Relaxed point defects in ErBiO3 (Ibca)

Each is one defect in a periodic cell, named by the atoms that it adds and removes. Nearby atoms may have rearranged, and its site needn't be the most stable one. Unless it was free, the lattice is the bulk crystal's, which may come from another functional.

One O vacancy (Bi16Er16O47, charge +2), loosely relaxed in r2SCAN:
79
Lattice="0 10.7274 0 10.7322 0 0 0 0 -10.9105" pbc="T T T"
Bi 8.043 0.335 -10.808
Bi 10.698 8.116 -10.633
Bi 5.437 2.708 -10.542
O 3.723 1.282 -9.706
O 1.566 6.734 -9.725
O 7.139 4.079 -9.583
O 6.547 6.959 -9.553
O 4.172 9.101 -9.561
O 9.051 9.49 -9.567
O 9.547 1.611 -9.431
O 9.396 6.571 -9.296
O 1.218 3.825 -9.153
O 1.274 9.609 -9.193
O 6.655 1.211 -9.078
O 4.161 4.145 -9.11
Er 2.799 2.559 -8.293
Er 0.221 5.524 -8.281
Er 5.763 5.353 -8.18
Er 2.671 8.053 -8.23
Er 8.02 8.071 -8.21
Er 4.993 10.7 -8.214
Er 10.426 0.021 -8.136
Er 8.092 2.73 -8.116
O 6.547 9.462 -7.273
O 1.356 1.191 -7.158
O 4.116 6.58 -7.214
O 9.45 4.342 -7.131
O 4.206 1.59 -6.866
O 1.188 6.939 -6.883
O 9.565 9.109 -6.867
O 6.565 3.756 -6.816
O 7.044 6.661 -6.75
O 3.656 9.442 -6.791
O 9.309 1.477 -6.497
Bi 5.368 8.057 -5.907
Bi 0.072 2.792 -5.729
Bi 2.71 0.323 -5.49
Bi 8.012 5.049 -5.457
Bi 2.711 5.664 -5.418
Bi 8.04 10.408 -5.371
Bi 10.713 8.033 -5.174
Bi 5.383 2.65 -5.04
O 3.663 4.03 -4.174
O 9.099 6.656 -4.166
O 4.028 6.85 -4.204
O 1.606 9.419 -4.219
O 7.066 1.255 -4.114
O 1.096 1.649 -4.091
O 9.571 3.654 -4.094
O 6.594 9.153 -4.086
O 1.308 6.42 -3.827
O 9.406 9.627 -3.76
O 4.127 1.207 -3.636
O 6.576 4.096 -3.618
Er 0.35 0.013 -2.771
Er 2.634 8.031 -2.768
Er 2.686 2.661 -2.69
Er 8.047 2.657 -2.702
Er 4.942 5.312 -2.724
Er 10.372 5.344 -2.742
Er 8.033 8.032 -2.737
Er 5.747 10.718 -2.686
O 6.564 6.573 -1.867
O 4.097 9.464 -1.841
O 9.53 1.219 -1.653
O 1.267 4.19 -1.688
O 1.171 9.095 -1.463
O 6.548 1.615 -1.369
O 4.159 3.742 -1.357
O 9.571 6.967 -1.426
O 1.627 1.279 -1.296
O 9.123 4.046 -1.294
O 3.608 6.596 -1.332
O 7.031 9.407 -1.234
Bi 5.355 8.013 -0.398
Bi 10.706 2.653 -0.338
Bi 2.679 10.356 -0.061
Bi 2.658 5.031 -0.001
Bi 8.018 5.697 -0.043

One O vacancy (Bi16Er16O47, charge +1, atomic moments summing to 0.7 μB), loosely relaxed in r2SCAN:
79
Lattice="0 10.7274 0 10.7322 0 0 0 0 -10.9105" pbc="T T T"
Bi 8.045 0.349 -10.873
Bi 2.677 5.025 -10.904
Bi 10.699 8.098 -10.597
Bi 5.405 2.691 -10.546
O 1.593 6.709 -9.699
O 3.675 1.27 -9.647
O 7.064 4.065 -9.64
O 9.034 9.475 -9.59
O 9.556 1.621 -9.495
O 6.537 6.971 -9.522
O 4.181 9.088 -9.519
O 1.199 3.794 -9.283
O 9.418 6.569 -9.225
O 1.26 9.583 -9.182
O 6.63 1.181 -9.133
O 4.136 4.139 -9.111
Er 2.757 2.585 -8.257
Er 0.249 5.474 -8.254
Er 10.373 0.018 -8.158
Er 8.066 2.69 -8.155
Er 5.747 5.361 -8.183
Er 2.675 8.036 -8.205
Er 8.015 8.067 -8.19
Er 4.991 10.697 -8.186
O 1.304 1.198 -7.176
O 9.467 4.246 -7.181
O 4.104 6.552 -7.224
O 6.588 9.513 -7.229
O 4.203 1.598 -6.867
O 1.166 6.929 -6.885
O 9.565 9.099 -6.863
O 6.562 3.756 -6.848
O 3.656 9.431 -6.756
O 9.121 1.332 -6.697
O 7.038 6.658 -6.731
Bi 5.349 8.042 -5.858
Bi 0.046 2.74 -5.748
Bi 2.698 0.345 -5.458
Bi 8.038 5.027 -5.462
Bi 2.659 5.667 -5.422
Bi 8.047 10.391 -5.443
Bi 5.386 2.672 -5.058
Bi 10.715 8.056 -5.123
O 7.066 1.281 -4.161
O 3.688 4.058 -4.159
O 9.097 6.665 -4.188
O 1.657 9.435 -4.192
O 4.107 6.9 -4.126
O 6.548 9.113 -4.062
O 1.179 1.637 -4.039
O 9.57 3.727 -4.045
O 1.3 6.479 -3.764
O 4.131 1.204 -3.667
O 6.608 4.151 -3.671
O 9.46 9.584 -3.736
Er 2.673 8.042 -2.753
Er 0.377 0.013 -2.748
Er 2.697 2.67 -2.697
Er 8.057 2.68 -2.718
Er 4.971 5.341 -2.727
Er 10.376 5.354 -2.737
Er 8.044 8.044 -2.747
Er 5.757 10.723 -2.723
O 6.6 6.56 -1.81
O 4.118 9.503 -1.81
O 9.524 1.218 -1.706
O 1.282 4.202 -1.711
O 6.552 1.631 -1.4
O 4.188 3.76 -1.372
O 9.561 6.975 -1.427
O 1.175 9.099 -1.437
O 1.663 1.286 -1.262
O 9.094 4.064 -1.271
O 3.655 6.633 -1.292
O 7.049 9.427 -1.268
Bi 5.358 8.034 -0.385
Bi 10.716 2.671 -0.349
Bi 8.02 5.715 -0.038
Bi 2.677 10.349 -0.025

One Er vacancy (Bi16Er15O48, charge -3), loosely relaxed in r2SCAN:
79
Lattice="0 10.7274 0 10.7322 0 0 0 0 -10.9105" pbc="T T T"
Bi 8.08 0.376 -10.907
Bi 8.1 5.719 -10.878
Bi 2.622 5.047 -10.842
Bi 5.328 2.773 -10.595
Bi 0.035 8.057 -10.532
O 3.975 1.184 -9.92
O 0.804 4.041 -9.71
O 7.166 4.141 -9.591
O 1.713 6.684 -9.613
O 9.051 9.419 -9.642
O 9.585 1.616 -9.485
O 4.262 4.564 -9.501
O 6.584 7.012 -9.523
O 4.194 9.047 -9.511
O 6.709 1.165 -9.181
O 9.49 6.582 -9.109
O 1.214 9.514 -9.138
Er 5.048 0.027 -8.257
Er 8.05 2.682 -8.184
Er 5.766 5.391 -8.213
Er 2.685 8.045 -8.183
Er 8.051 8.046 -8.183
Er 10.336 10.701 -8.152
Er 0.323 5.339 -8.106
O 6.613 9.511 -7.256
O 9.391 4.201 -7.185
O 4.156 6.58 -7.231
O 1.108 0.798 -6.864
O 6.517 3.75 -6.881
O 1.177 7.047 -6.855
O 8.935 1.224 -6.777
O 9.519 9.08 -6.844
O 3.655 9.408 -6.754
O 4.565 1.324 -6.656
O 7.052 6.673 -6.724
O 1.392 4.182 -6.442
Bi 0.041 2.591 -5.77
Bi 5.335 8.036 -5.835
Bi 2.75 0.317 -5.522
Bi 8.021 4.99 -5.459
Bi 8.002 10.373 -5.489
Bi 2.644 5.685 -5.44
Bi 5.346 2.643 -5.088
Bi 0.005 8.071 -5.104
O 7.038 1.308 -4.195
O 9.049 6.66 -4.205
O 1.697 9.426 -4.199
O 9.536 3.733 -4.063
O 3.633 4.13 -4.137
O 1.182 1.643 -4.033
O 4.225 7.015 -4.01
O 6.515 9.107 -4.01
O 1.273 6.525 -3.711
O 9.469 9.547 -3.72
O 4.194 1.269 -3.579
O 6.642 4.213 -3.606
Er 10.346 5.343 -2.76
Er 0.388 0.007 -2.747
Er 5.755 0.019 -2.699
Er 2.683 2.682 -2.727
Er 8.051 2.682 -2.727
Er 4.981 5.358 -2.707
Er 2.686 8.047 -2.729
Er 8.051 8.046 -2.728
O 1.176 4.098 -1.873
O 9.457 1.148 -1.848
O 6.633 6.543 -1.733
O 4.098 9.566 -1.746
O 6.564 1.628 -1.394
O 4.186 3.722 -1.421
O 9.589 6.983 -1.448
O 1.146 9.075 -1.447
O 1.735 1.234 -1.316
O 9.064 4.056 -1.26
O 3.672 6.666 -1.257
O 7.053 9.432 -1.25
Bi 0.02 2.718 -0.368
Bi 5.365 8.022 -0.352
Bi 2.725 10.407 -0.015

One Er vacancy (Bi16Er15O48, charge -2, atomic moments summing to 0.9 μB), loosely relaxed in r2SCAN:
79
Lattice="0 10.7274 0 10.7322 0 0 0 0 -10.9105" pbc="T T T"
Bi 8.077 0.373 -10.896
Bi 2.623 5.054 -10.863
Bi 8.102 5.716 -10.881
Bi 5.34 2.769 -10.596
Bi 0.031 8.054 -10.532
O 3.984 1.182 -9.937
O 0.842 4.04 -9.741
O 7.161 4.135 -9.593
O 1.718 6.679 -9.618
O 9.055 9.426 -9.636
O 9.597 1.618 -9.489
O 4.259 4.565 -9.533
O 6.582 7.015 -9.527
O 4.195 9.056 -9.507
O 6.705 1.168 -9.173
O 9.495 6.58 -9.113
O 1.221 9.516 -9.137
Er 5.041 0.031 -8.247
Er 8.05 2.682 -8.183
Er 5.757 5.393 -8.22
Er 2.685 8.046 -8.182
Er 8.052 8.046 -8.183
Er 0.329 5.335 -8.117
Er 10.345 10.699 -8.148
O 6.607 9.512 -7.252
O 9.396 4.197 -7.193
O 4.15 6.577 -7.23
O 6.504 3.747 -6.877
O 1.175 7.037 -6.858
O 1.11 0.798 -6.832
O 8.941 1.23 -6.774
O 9.52 9.077 -6.839
O 7.047 6.666 -6.73
O 3.651 9.414 -6.747
O 4.527 1.325 -6.624
O 1.383 4.183 -6.427
Bi 0.029 2.595 -5.769
Bi 5.339 8.039 -5.834
Bi 2.747 0.311 -5.501
Bi 8.026 4.992 -5.47
Bi 7.998 10.376 -5.487
Bi 2.646 5.689 -5.441
Bi 5.352 2.655 -5.08
Bi 0 8.073 -5.11
O 7.03 1.312 -4.194
O 9.055 6.664 -4.212
O 1.704 9.432 -4.201
O 9.543 3.73 -4.067
O 3.644 4.124 -4.149
O 1.199 1.64 -4.049
O 4.216 7.001 -4.009
O 6.514 9.108 -4.009
O 1.278 6.522 -3.717
O 9.471 9.548 -3.722
O 4.185 1.264 -3.595
O 6.637 4.209 -3.612
Er 10.349 5.348 -2.764
Er 0.386 0.006 -2.748
Er 5.751 0.014 -2.695
Er 2.684 2.682 -2.728
Er 8.051 2.682 -2.727
Er 4.984 5.358 -2.705
Er 2.686 8.046 -2.729
Er 8.051 8.046 -2.728
O 1.184 4.102 -1.859
O 9.463 1.154 -1.842
O 6.632 6.544 -1.733
O 4.093 9.569 -1.739
O 6.557 1.632 -1.39
O 4.168 3.724 -1.407
O 9.59 6.982 -1.448
O 1.155 9.089 -1.447
O 1.725 1.24 -1.304
O 9.072 4.053 -1.262
O 3.665 6.66 -1.255
O 7.046 9.429 -1.245
Bi 0.017 2.709 -0.375
Bi 5.37 8.018 -0.346
Bi 2.723 10.403 -0.013

One Bi vacancy (Bi15Er16O48, charge -3), loosely relaxed in r2SCAN:
79
Lattice="0 10.7274 0 10.7322 0 0 0 0 -10.9105" pbc="T T T"
Bi 5.341 2.659 -10.531
Bi 0.138 8.159 -10.523
O 1.711 6.637 -9.654
O 3.81 1.384 -9.599
O 7.094 4.09 -9.584
O 9.027 9.467 -9.635
O 9.571 1.609 -9.488
O 1.184 3.743 -9.506
O 6.573 6.967 -9.503
O 4.291 8.999 -9.446
O 4.119 4.233 -9.152
O 6.648 1.177 -9.141
O 9.483 6.55 -9.122
O 1.136 9.391 -8.948
Er 4.93 10.721 -8.276
Er 2.701 2.648 -8.24
Er 8.067 2.682 -8.187
Er 0.389 5.38 -8.196
Er 5.773 5.373 -8.199
Er 8.05 8.046 -8.211
Er 2.7 8.08 -8.24
Er 10.359 10.704 -8.178
O 1.262 1.185 -7.207
O 9.493 4.19 -7.209
O 4.141 6.537 -7.178
O 6.606 9.548 -7.213
O 6.558 3.749 -6.853
O 1.194 6.953 -6.853
O 4.172 1.618 -6.835
O 1.689 4.062 -6.752
O 9.514 9.114 -6.844
O 9.081 1.31 -6.706
O 7.043 6.669 -6.721
O 3.682 9.441 -6.747
Bi 0.031 2.681 -5.826
Bi 5.354 8.059 -5.838
Bi 2.681 0.346 -5.458
Bi 8.049 5.013 -5.456
Bi 2.685 5.718 -5.457
Bi 8.052 10.366 -5.456
Bi 5.336 2.679 -5.084
Bi 0.013 8.056 -5.077
O 7.025 1.307 -4.201
O 3.68 4.057 -4.166
O 9.05 6.666 -4.191
O 1.679 9.437 -4.179
O 1.195 1.609 -4.083
O 9.541 3.739 -4.064
O 4.176 6.949 -4.059
O 6.587 9.109 -4.07
O 4.11 1.189 -3.705
O 6.611 4.195 -3.711
O 1.225 6.541 -3.732
O 9.493 9.55 -3.703
Er 2.663 2.643 -2.677
Er 8.034 2.681 -2.725
Er 4.981 5.376 -2.716
Er 10.323 5.369 -2.721
Er 8.05 8.043 -2.703
Er 2.668 8.083 -2.675
Er 5.744 10.707 -2.738
Er 0.437 10.722 -2.637
O 4.232 9.395 -1.971
O 9.449 1.171 -1.771
O 1.245 4.229 -1.772
O 6.621 6.542 -1.785
O 1.077 8.999 -1.473
O 6.527 1.612 -1.426
O 4.18 3.741 -1.412
O 9.53 6.966 -1.414
O 1.561 1.379 -1.314
O 9.008 4.09 -1.331
O 3.656 6.636 -1.263
O 7.071 9.465 -1.278
Bi 0.034 2.655 -0.394
Bi 5.229 8.158 -0.394
Bi 8.051 0.364 0
Bi 2.687 4.996 -0.004
Bi 8.05 5.759 -0.002

One interstitial O atom (Bi16Er16O49, charge -2), loosely relaxed in r2SCAN:
81
Lattice="0 10.7274 0 10.7322 0 0 0 0 -10.9105" pbc="T T T"
Bi 8.085 0.375 -10.85
Bi 5.373 2.732 -10.563
Bi 10.73 8.095 -10.604
O 3.703 1.36 -9.676
O 7.08 4.099 -9.622
O 1.621 6.767 -9.604
O 9.071 9.446 -9.599
O 9.545 1.633 -9.49
O 1.185 3.798 -9.546
O 6.493 6.959 -9.542
O 4.084 9.184 -9.48
O 1.233 9.695 -9.405
O 6.623 1.218 -9.155
O 4.106 4.267 -9.215
O 9.42 6.507 -9.228
Er 4.988 0.032 -8.2
Er 8.055 2.692 -8.159
Er 2.707 2.758 -8.216
Er 0.348 5.378 -8.228
Er 5.716 5.388 -8.184
Er 7.988 8.033 -8.226
Er 2.5 8.253 -8.064
Er 10.432 10.653 -8.064
O 1.219 1.416 -7.337
O 6.576 9.502 -7.325
O 9.478 4.192 -7.236
O 4.075 6.636 -7.22
O 4.187 1.661 -6.913
O 6.496 3.739 -6.89
O 1.084 6.888 -6.853
O 1.714 4.138 -6.781
O 7.038 6.621 -6.783
O 9.339 9.026 -6.828
O 9.124 1.305 -6.69
O 3.848 9.483 -6.684
O 1.168 9.574 -6.719
Bi 0.021 2.741 -5.862
Bi 5.376 8.042 -5.865
Bi 2.486 0.234 -5.624
Bi 2.654 5.744 -5.465
Bi 7.993 10.404 -5.458
Bi 8.016 5.024 -5.424
Bi 0.082 8.229 -5.287
Bi 5.283 2.647 -5.07
O 7.042 1.334 -4.154
O 3.65 4.091 -4.186
O 8.94 6.64 -4.17
O 1.11 1.631 -4.058
O 4.182 7.004 -4.057
O 6.536 9.174 -4.056
O 1.716 9.497 -4.067
O 9.524 3.775 -4.045
O 9.421 9.681 -3.78
O 6.584 4.204 -3.679
O 1.281 6.534 -3.703
O 4.15 1.282 -3.574
Er 2.643 2.685 -2.751
Er 10.332 5.429 -2.776
Er 8.04 8.083 -2.776
Er 0.358 0.035 -2.738
Er 5.752 0.047 -2.714
Er 8.042 2.714 -2.722
Er 4.956 5.392 -2.741
Er 2.675 8.055 -2.745
O 6.557 6.638 -1.807
O 4.156 9.51 -1.82
O 9.452 1.206 -1.734
O 1.224 4.226 -1.749
O 9.535 7.031 -1.452
O 6.552 1.666 -1.373
O 4.138 3.791 -1.39
O 1.173 9.124 -1.406
O 1.608 1.339 -1.286
O 9.044 4.114 -1.28
O 3.696 6.687 -1.277
O 7.054 9.46 -1.266
Bi 10.708 2.716 -0.361
Bi 5.354 8.08 -0.402
Bi 2.659 5.083 -0.017
Bi 8.021 5.735 -0.01
Bi 2.708 10.427 -0.04

One interstitial Er atom (Bi16Er17O48, charge +3), loosely relaxed in r2SCAN:
81
Lattice="0 10.7274 0 10.7322 0 0 0 0 -10.9105" pbc="T T T"
Bi 2.673 5.031 -10.855
Bi 10.684 8.037 -10.554
Bi 5.342 2.651 -10.498
O 7.013 4.118 -9.801
O 3.608 1.22 -9.625
O 9.693 1.588 -9.615
O 1.573 6.653 -9.646
O 4.093 8.955 -9.623
O 9.019 9.438 -9.632
O 6.516 6.999 -9.52
O 1.163 3.689 -9.447
O 1.214 9.544 -9.221
O 4.145 4.069 -9.069
O 9.477 6.582 -9.081
O 6.594 1.292 -8.958
Er 8.422 3.006 -8.511
Er 4.805 10.55 -8.362
Er 2.698 2.623 -8.162
Er 5.766 5.346 -8.218
Er 0.407 5.391 -8.165
Er 2.633 7.993 -8.235
Er 8.035 8.042 -8.204
Er 10.307 10.71 -8.21
O 4.149 6.577 -7.275
O 1.293 1.026 -7.102
O 6.752 3.603 -7.062
O 9.509 4.348 -7.132
O 6.577 9.793 -7.133
O 8.861 1.398 -6.989
O 4.364 1.493 -6.913
O 3.56 9.44 -6.852
Er 6.641 1.454 -6.761
O 1.227 6.937 -6.827
O 9.503 9.091 -6.834
O 6.995 6.669 -6.719
O 1.663 3.973 -6.625
Bi 5.343 8.049 -5.865
Bi 0.017 2.642 -5.757
Bi 2.713 0.306 -5.504
Bi 8.051 4.999 -5.485
Bi 2.722 5.705 -5.467
Bi 8.28 10.194 -5.25
Bi 0.094 7.952 -5.105
Bi 5.078 2.923 -4.729
O 6.906 1.35 -4.421
O 9.103 6.585 -4.254
O 6.72 9.079 -4.152
O 1.696 9.445 -4.238
O 9.539 3.713 -4.1
O 4.254 7.006 -4.068
O 1.18 1.655 -4.03
O 3.509 4.204 -3.908
O 1.31 6.514 -3.786
O 9.555 9.424 -3.605
O 4.18 1.42 -3.493
O 6.469 4.109 -3.534
Er 10.38 5.328 -2.76
Er 2.713 8.066 -2.752
Er 5.78 10.718 -2.778
Er 8.017 2.663 -2.747
Er 8.095 7.949 -2.727
Er 0.393 10.711 -2.727
Er 2.599 2.709 -2.567
Er 4.932 5.429 -2.586
O 4.153 9.547 -1.884
O 9.428 1.116 -1.763
O 1.277 4.289 -1.663
O 6.649 6.526 -1.732
O 6.562 1.566 -1.466
O 9.613 6.935 -1.476
O 8.979 4.085 -1.371
O 1.201 9.087 -1.449
O 7.138 9.452 -1.381
O 4.158 3.774 -1.27
O 1.564 1.284 -1.218
O 3.684 6.711 -1.224
Bi 10.717 2.696 -0.378
Bi 5.379 8.069 -0.39
Bi 8.042 0.319 -0.095
Bi 8.057 5.744 -0.082
Bi 2.61 10.332 -0.056

One interstitial Er atom (Bi16Er17O48, charge +2, atomic moments summing to 0.8 μB), relaxed in r2SCAN:
81
Lattice="0 10.7274 0 10.7322 0 0 0 0 -10.9105" pbc="T T T"
Bi 2.669 5.049 -10.86
Bi 5.334 2.66 -10.481
Bi 10.653 8.035 -10.542
O 6.993 4.119 -9.771
O 1.541 6.644 -9.654
O 4.033 8.926 -9.665
O 3.576 1.26 -9.646
O 9.683 1.618 -9.623
O 9.03 9.454 -9.602
O 6.534 7.004 -9.505
O 1.17 3.689 -9.448
O 1.216 9.54 -9.238
O 9.493 6.635 -9.061
O 6.558 1.257 -9.002
O 4.16 4.062 -9.042
Er 8.366 2.981 -8.468
Er 4.727 10.536 -8.423
Er 10.334 0.007 -8.226
Er 5.772 5.344 -8.194
Er 2.625 7.963 -8.231
Er 8.01 8.119 -8.156
Er 2.695 2.64 -8.149
Er 0.391 5.374 -8.149
O 4.155 6.574 -7.286
O 6.468 9.687 -7.323
O 9.472 4.35 -7.156
O 1.322 1.029 -7.092
O 8.826 1.352 -7.044
O 6.715 3.512 -7.03
O 4.366 1.444 -6.898
O 3.523 9.439 -6.882
Er 6.658 1.24 -6.773
O 1.23 6.916 -6.829
O 9.533 9.214 -6.787
O 7.01 6.67 -6.694
O 1.669 3.969 -6.605
Bi 5.431 8.112 -5.844
Bi 0.032 2.582 -5.672
Bi 2.735 0.277 -5.53
Bi 8.058 4.966 -5.491
Bi 2.749 5.71 -5.477
Bi 0.067 7.924 -5.098
Bi 8.629 10.471 -5.102
Bi 5.111 2.926 -4.793
O 6.885 1.404 -4.446
O 1.659 9.435 -4.27
O 9.075 6.54 -4.239
O 9.554 3.709 -4.087
O 4.255 7.019 -4.062
O 6.692 9.139 -4.131
O 1.259 1.726 -4.027
O 3.525 4.224 -3.916
O 1.301 6.511 -3.786
O 6.476 4.12 -3.555
O 4.207 1.437 -3.512
O 9.614 9.277 -3.5
Er 0.398 0.011 -2.769
Er 8.009 2.664 -2.752
Er 8.031 7.938 -2.772
Er 2.713 8.072 -2.775
Er 5.779 10.714 -2.799
Er 10.365 5.338 -2.738
Er 2.651 2.733 -2.574
Er 4.928 5.429 -2.604
O 4.149 9.549 -1.885
O 9.425 1.108 -1.785
O 6.637 6.498 -1.693
O 1.295 4.316 -1.642
O 6.582 1.555 -1.464
O 9.563 6.927 -1.458
O 1.213 9.122 -1.472
O 8.977 4.073 -1.36
O 7.121 9.439 -1.361
O 1.564 1.293 -1.253
O 4.168 3.799 -1.258
O 3.669 6.718 -1.233
Bi 10.719 2.69 -0.373
Bi 5.373 8.06 -0.382
Bi 8.029 0.314 -0.107
Bi 8.054 5.745 -0.054
Bi 2.581 10.33 -0.098

One interstitial Bi atom (Bi17Er16O48, charge +5), loosely relaxed in r2SCAN:
81
Lattice="0 10.7274 0 10.7322 0 0 0 0 -10.9105" pbc="T T T"
Bi 2.677 5.058 -10.855
Bi 5.312 2.675 -10.586
Bi 10.702 8.019 -10.625
O 6.975 4.124 -9.832
O 3.573 1.209 -9.672
O 9.772 1.679 -9.743
O 0.944 3.653 -9.591
O 1.576 6.65 -9.612
O 4.009 8.969 -9.648
O 9.085 9.393 -9.605
O 6.552 6.938 -9.545
O 1.249 9.594 -9.261
O 9.389 6.362 -9.202
O 6.562 1.184 -9.096
O 3.998 4.162 -9.1
Er 8.6 3.27 -8.578
Er 4.753 10.511 -8.354
Er 2.677 2.59 -8.175
Er 0.406 5.424 -8.154
Er 5.712 5.355 -8.248
Er 2.609 8.002 -8.211
Er 8.021 8.033 -8.173
Er 10.35 10.694 -8.216
O 6.493 9.465 -7.383
O 4.136 6.612 -7.265
O 8.936 1.549 -7.236
O 6.813 3.635 -7.22
O 1.25 1.024 -7.026
Bi 6.711 1.507 -6.986
O 4.228 1.559 -6.995
O 9.522 4.474 -6.993
O 1.189 6.971 -6.809
O 9.557 9.117 -6.831
O 3.541 9.449 -6.832
O 1.559 3.931 -6.714
O 6.989 6.602 -6.732
Bi 5.35 8.029 -5.927
Bi 0.024 2.655 -5.719
Bi 2.719 0.305 -5.499
Bi 8.053 5.039 -5.414
Bi 2.723 5.684 -5.437
Bi 0.063 8.008 -5.169
Bi 8.191 10.292 -5.153
Bi 5.277 2.782 -4.62
O 9.084 6.618 -4.273
O 1.664 9.456 -4.246
O 4.138 6.928 -4.113
O 6.696 9.136 -4.14
O 7.175 1.272 -4.014
O 1.221 1.662 -4.021
O 9.519 3.772 -3.975
O 3.614 4.097 -4.035
O 1.31 6.445 -3.783
O 9.491 9.576 -3.606
O 4.257 1.366 -3.404
O 6.493 4.053 -3.364
Er 10.415 5.383 -2.76
Er 2.693 8.058 -2.784
Er 8.072 7.972 -2.729
Er 0.403 10.711 -2.746
Er 5.829 10.695 -2.659
Er 2.658 2.693 -2.628
Er 8.067 2.691 -2.6
Er 4.916 5.44 -2.633
O 6.56 6.641 -1.85
O 4.179 9.455 -1.885
O 9.56 1.218 -1.639
O 1.182 4.112 -1.639
O 9.593 6.959 -1.484
O 1.15 9.076 -1.46
O 6.576 1.578 -1.283
O 4.13 3.801 -1.294
O 7.162 9.448 -1.309
O 3.643 6.687 -1.221
O 1.538 1.364 -1.126
O 9.208 3.98 -0.999
Bi 0.04 2.681 -0.412
Bi 5.343 8.058 -0.434
Bi 8.067 0.289 -0.008
Bi 7.982 5.787 -0.022
Bi 2.623 10.318 -0.018

One interstitial Bi atom (Bi17Er16O48, charge +3), loosely relaxed in r2SCAN:
81
Lattice="0 10.7274 0 10.7322 0 0 0 0 -10.9105" pbc="T T T"
Bi 2.647 5.056 -10.875
Bi 5.312 2.687 -10.555
Bi 10.686 8.036 -10.573
O 7.037 4.119 -9.811
O 3.585 1.242 -9.706
O 9.682 1.599 -9.628
O 1.572 6.657 -9.637
O 4.051 8.948 -9.639
O 9.049 9.403 -9.614
O 6.507 6.962 -9.533
O 1.057 3.723 -9.427
O 9.452 6.495 -9.167
O 1.199 9.541 -9.21
O 4.078 4.125 -9.071
O 6.584 1.244 -9.017
Er 8.527 3.123 -8.524
Er 4.734 10.538 -8.384
Er 2.662 2.639 -8.188
Er 5.739 5.347 -8.249
Er 2.603 8.012 -8.237
Er 8.01 8.034 -8.191
Er 10.31 10.7 -8.197
Er 0.403 5.423 -8.143
O 6.469 9.497 -7.392
O 4.14 6.598 -7.277
O 6.771 3.61 -7.153
O 1.258 1.033 -7.063
O 8.916 1.503 -7.053
O 9.495 4.444 -7.059
O 4.214 1.549 -6.989
Bi 6.656 1.471 -6.903
O 3.534 9.462 -6.863
O 1.227 6.968 -6.812
O 9.496 9.107 -6.83
O 6.987 6.61 -6.723
O 1.616 3.973 -6.639
Bi 5.345 8.034 -5.939
Bi 0.021 2.672 -5.72
Bi 2.707 0.324 -5.526
Bi 2.734 5.687 -5.455
Bi 8.064 5.027 -5.426
Bi 0.065 7.986 -5.154
Bi 8.199 10.26 -5.175
Bi 5.26 2.812 -4.612
O 9.077 6.594 -4.261
O 1.662 9.453 -4.264
O 1.194 1.678 -4.052
O 4.191 6.969 -4.081
O 6.677 9.111 -4.141
O 7.123 1.269 -4.037
O 9.538 3.741 -4.03
O 3.633 4.134 -4.017
O 1.305 6.504 -3.811
O 9.494 9.506 -3.633
O 4.241 1.379 -3.424
O 6.514 4.072 -3.394
Er 2.695 8.062 -2.786
Er 10.407 5.35 -2.737
Er 8.071 7.958 -2.73
Er 0.4 10.719 -2.747
Er 5.823 10.709 -2.663
Er 2.628 2.718 -2.622
Er 8.082 2.659 -2.608
Er 4.923 5.439 -2.62
O 6.609 6.568 -1.794
O 4.133 9.522 -1.842
O 9.462 1.085 -1.686
O 1.321 4.287 -1.707
O 9.6 6.968 -1.496
O 1.169 9.075 -1.479
O 1.647 1.249 -1.318
O 6.563 1.584 -1.305
O 4.157 3.786 -1.284
O 7.142 9.428 -1.333
O 9.128 4.078 -1.224
O 3.655 6.697 -1.229
Bi 0.055 2.666 -0.361
Bi 5.362 8.047 -0.379
Bi 8.047 5.754 -0.067
Bi 2.606 10.328 -0.104
Bi 8.078 0.288 -0.037

One interstitial Bi atom (Bi17Er16O48, charge +2, atomic moments summing to 0.7 μB), loosely relaxed in r2SCAN:
81
Lattice="0 10.7274 0 10.7322 0 0 0 0 -10.9105" pbc="T T T"
Bi 2.653 5.072 -10.875
Bi 10.667 8.036 -10.574
Bi 5.301 2.693 -10.533
O 7.002 4.117 -9.795
O 3.535 1.283 -9.719
O 1.549 6.65 -9.654
O 4.007 8.935 -9.673
O 9.685 1.616 -9.642
O 9.049 9.411 -9.601
O 1.071 3.734 -9.455
O 6.524 6.955 -9.513
O 1.203 9.526 -9.217
O 9.466 6.558 -9.147
O 6.549 1.211 -9.032
O 4.083 4.128 -9.033
Er 8.451 3.084 -8.495
Er 4.638 10.56 -8.433
Er 2.641 2.661 -8.174
Er 5.752 5.33 -8.205
Er 2.606 7.984 -8.236
Er 8.008 8.073 -8.163
Er 10.33 10.697 -8.217
Er 0.385 5.403 -8.14
O 6.394 9.503 -7.533
O 4.175 6.619 -7.248
O 1.252 1.032 -7.058
O 8.854 1.415 -7.12
O 6.745 3.526 -7.112
O 9.46 4.427 -7.108
O 4.148 1.526 -6.98
Bi 6.685 1.234 -6.894
O 3.507 9.46 -6.884
O 1.24 6.936 -6.83
O 9.504 9.183 -6.797
O 6.997 6.638 -6.688
O 1.592 3.963 -6.616
Bi 5.409 8.108 -5.919
Bi 0.01 2.603 -5.661
Bi 2.723 0.319 -5.541
Bi 2.751 5.693 -5.469
Bi 8.062 4.986 -5.425
Bi 0.046 7.949 -5.126
Bi 8.54 10.5 -5.028
Bi 5.279 2.822 -4.7
O 1.632 9.435 -4.283
O 9.065 6.54 -4.228
O 7.056 1.373 -4.064
O 1.266 1.749 -4.058
O 4.212 6.998 -4.092
O 6.746 9.201 -4.115
O 9.553 3.738 -4.014
O 3.644 4.157 -4.009
O 1.307 6.499 -3.798
O 4.254 1.398 -3.47
O 6.522 4.114 -3.454
O 9.594 9.286 -3.511
Er 0.4 0.012 -2.793
Er 8.024 7.943 -2.761
Er 2.7 8.07 -2.805
Er 10.403 5.352 -2.714
Er 5.83 10.715 -2.705
Er 2.676 2.732 -2.62
Er 8.068 2.681 -2.612
Er 4.925 5.44 -2.632
O 4.137 9.527 -1.858
O 9.442 1.075 -1.732
O 1.344 4.305 -1.684
O 6.598 6.536 -1.736
O 9.566 6.944 -1.462
O 1.187 9.097 -1.495
O 1.64 1.247 -1.354
O 6.573 1.589 -1.299
O 4.184 3.799 -1.272
O 7.121 9.422 -1.313
O 9.128 4.069 -1.212
O 3.647 6.708 -1.248
Bi 0.051 2.663 -0.362
Bi 5.36 8.047 -0.369
Bi 8.065 0.286 -0.052
Bi 2.583 10.319 -0.148
Bi 8.046 5.762 -0.042
